Relaxed structures: Fm-3m NaCl(100) on Cmc21 Ca3Ti2O7(100)

2 cells of NaCl(100) on 1 of Ca3Ti2O7(100), with [010] along [010]; the film is strained by −2.1% and −2.7% in the plane and +1.2% along its normal. The learned potential PET-MAD placed the film on the substrate, for up to three pairs of terminations. DFT then relaxed up to 6 Å on each side of the interface, with the rest of the substrate held and the rest of the film rigid, and the same atoms of each slab alone.

The interface (12 Ca, 14 Cl, 14 Na, 28 O and 8 Ti atoms), relaxed in r2SCAN+rVV10:
76
Lattice="5.3996 0 0 0 5.4357 0 0 0 50.4" pbc="T T F"
O 3.705 0.065 6.872
O 1.698 2.784 6.872
Ca 1.457 0.459 7.083
Ca 3.951 3.181 7.084
O 5.151 1.801 8.495
O 0.252 4.52 8.495
Ti 4.054 0.261 8.727
Ti 1.35 2.978 8.726
O 2.455 1.294 9.028
O 2.946 4.013 9.029
Ca 1.363 0.009 10.69
O 4.432 0.291 10.675
Ca 4.04 2.73 10.691
O 0.969 3.008 10.676
O 2.491 1.343 12.299
O 2.909 4.061 12.299
Ti 4.052 0.228 12.594
Ti 1.348 2.946 12.594
O 5.189 1.768 12.832
O 0.211 4.486 12.832
Ca 1.393 0.407 14.306
Ca 4.006 3.125 14.306
O 3.713 0.103 14.5
O 1.687 2.821 14.5
O 1.013 0.103 16.533
O 4.387 2.821 16.533
Ca 4.093 0.407 16.728
Ca 1.306 3.125 16.728
O 2.489 1.768 18.202
O 2.911 4.486 18.202
Ti 1.352 0.228 18.439
Ti 4.048 2.946 18.439
O 5.191 1.343 18.734
O 0.209 4.061 18.734
Ca 4.067 0.003 20.349
Ca 1.332 2.721 20.349
O 1.732 0.288 20.364
O 3.667 3.006 20.364
O 5.17 1.318 22.007
O 0.229 4.036 22.007
Ti 1.355 0.251 22.303
Ti 4.043 2.969 22.303
O 2.461 1.796 22.522
O 2.937 4.514 22.522
Ca 4.134 0.431 23.948
Ca 1.264 3.149 23.948
O 1.03 0.086 24.183
O 4.368 2.803 24.183
Na 1.276 0.219 26.508
Na 4.121 2.937 26.508
Cl 3.976 0.209 26.712
Cl 1.42 2.927 26.712
Cl 1.331 0.215 29.442
Cl 4.062 2.933 29.442
Na 4.031 0.215 29.487
Na 1.362 2.933 29.487
Na 1.346 0.214 32.27
Cl 4.046 0.214 32.27
Cl 1.346 2.932 32.27
Na 4.046 2.932 32.27
Cl 1.346 0.214 35.077
Na 4.046 0.214 35.077
Na 1.346 2.932 35.077
Cl 4.046 2.932 35.077
Na 1.346 0.214 37.885
Cl 4.046 0.214 37.885
Cl 1.346 2.932 37.885
Na 4.046 2.932 37.885
Cl 1.352 0.216 40.678
Na 4.057 0.221 40.709
Na 1.357 2.939 40.709
Cl 4.052 2.934 40.678
Na 1.351 0.217 43.441
Na 4.051 2.935 43.441
Cl 4.051 0.216 43.556
Cl 1.351 2.933 43.556

The strained slab of Fm-3m NaCl(100) alone (14 Cl and 14 Na atoms), relaxed in r2SCAN+rVV10:
28
Lattice="5.3996 0 0 0 5.4357 0 0 0 30.24" pbc="T T F"
Cl 4.053 0.213 6.648
Cl 1.353 2.931 6.646
Na 1.352 0.213 6.765
Na 4.051 2.932 6.764
Cl 1.351 0.21 9.516
Na 4.05 0.212 9.481
Na 1.348 2.929 9.476
Cl 4.05 2.929 9.517
Na 1.343 0.211 12.308
Cl 4.043 0.211 12.308
Cl 1.343 2.929 12.308
Na 4.043 2.929 12.308
Cl 1.343 0.211 15.116
Na 4.043 0.211 15.116
Na 1.343 2.929 15.116
Cl 4.043 2.929 15.116
Na 1.343 0.211 17.924
Cl 4.043 0.211 17.924
Cl 1.343 2.929 17.924
Na 4.043 2.929 17.924
Cl 1.349 0.213 20.717
Na 4.054 0.218 20.748
Na 1.354 2.936 20.748
Cl 4.049 2.931 20.717
Na 1.348 0.214 23.479
Na 4.048 2.932 23.479
Cl 4.048 0.212 23.594
Cl 1.348 2.93 23.594
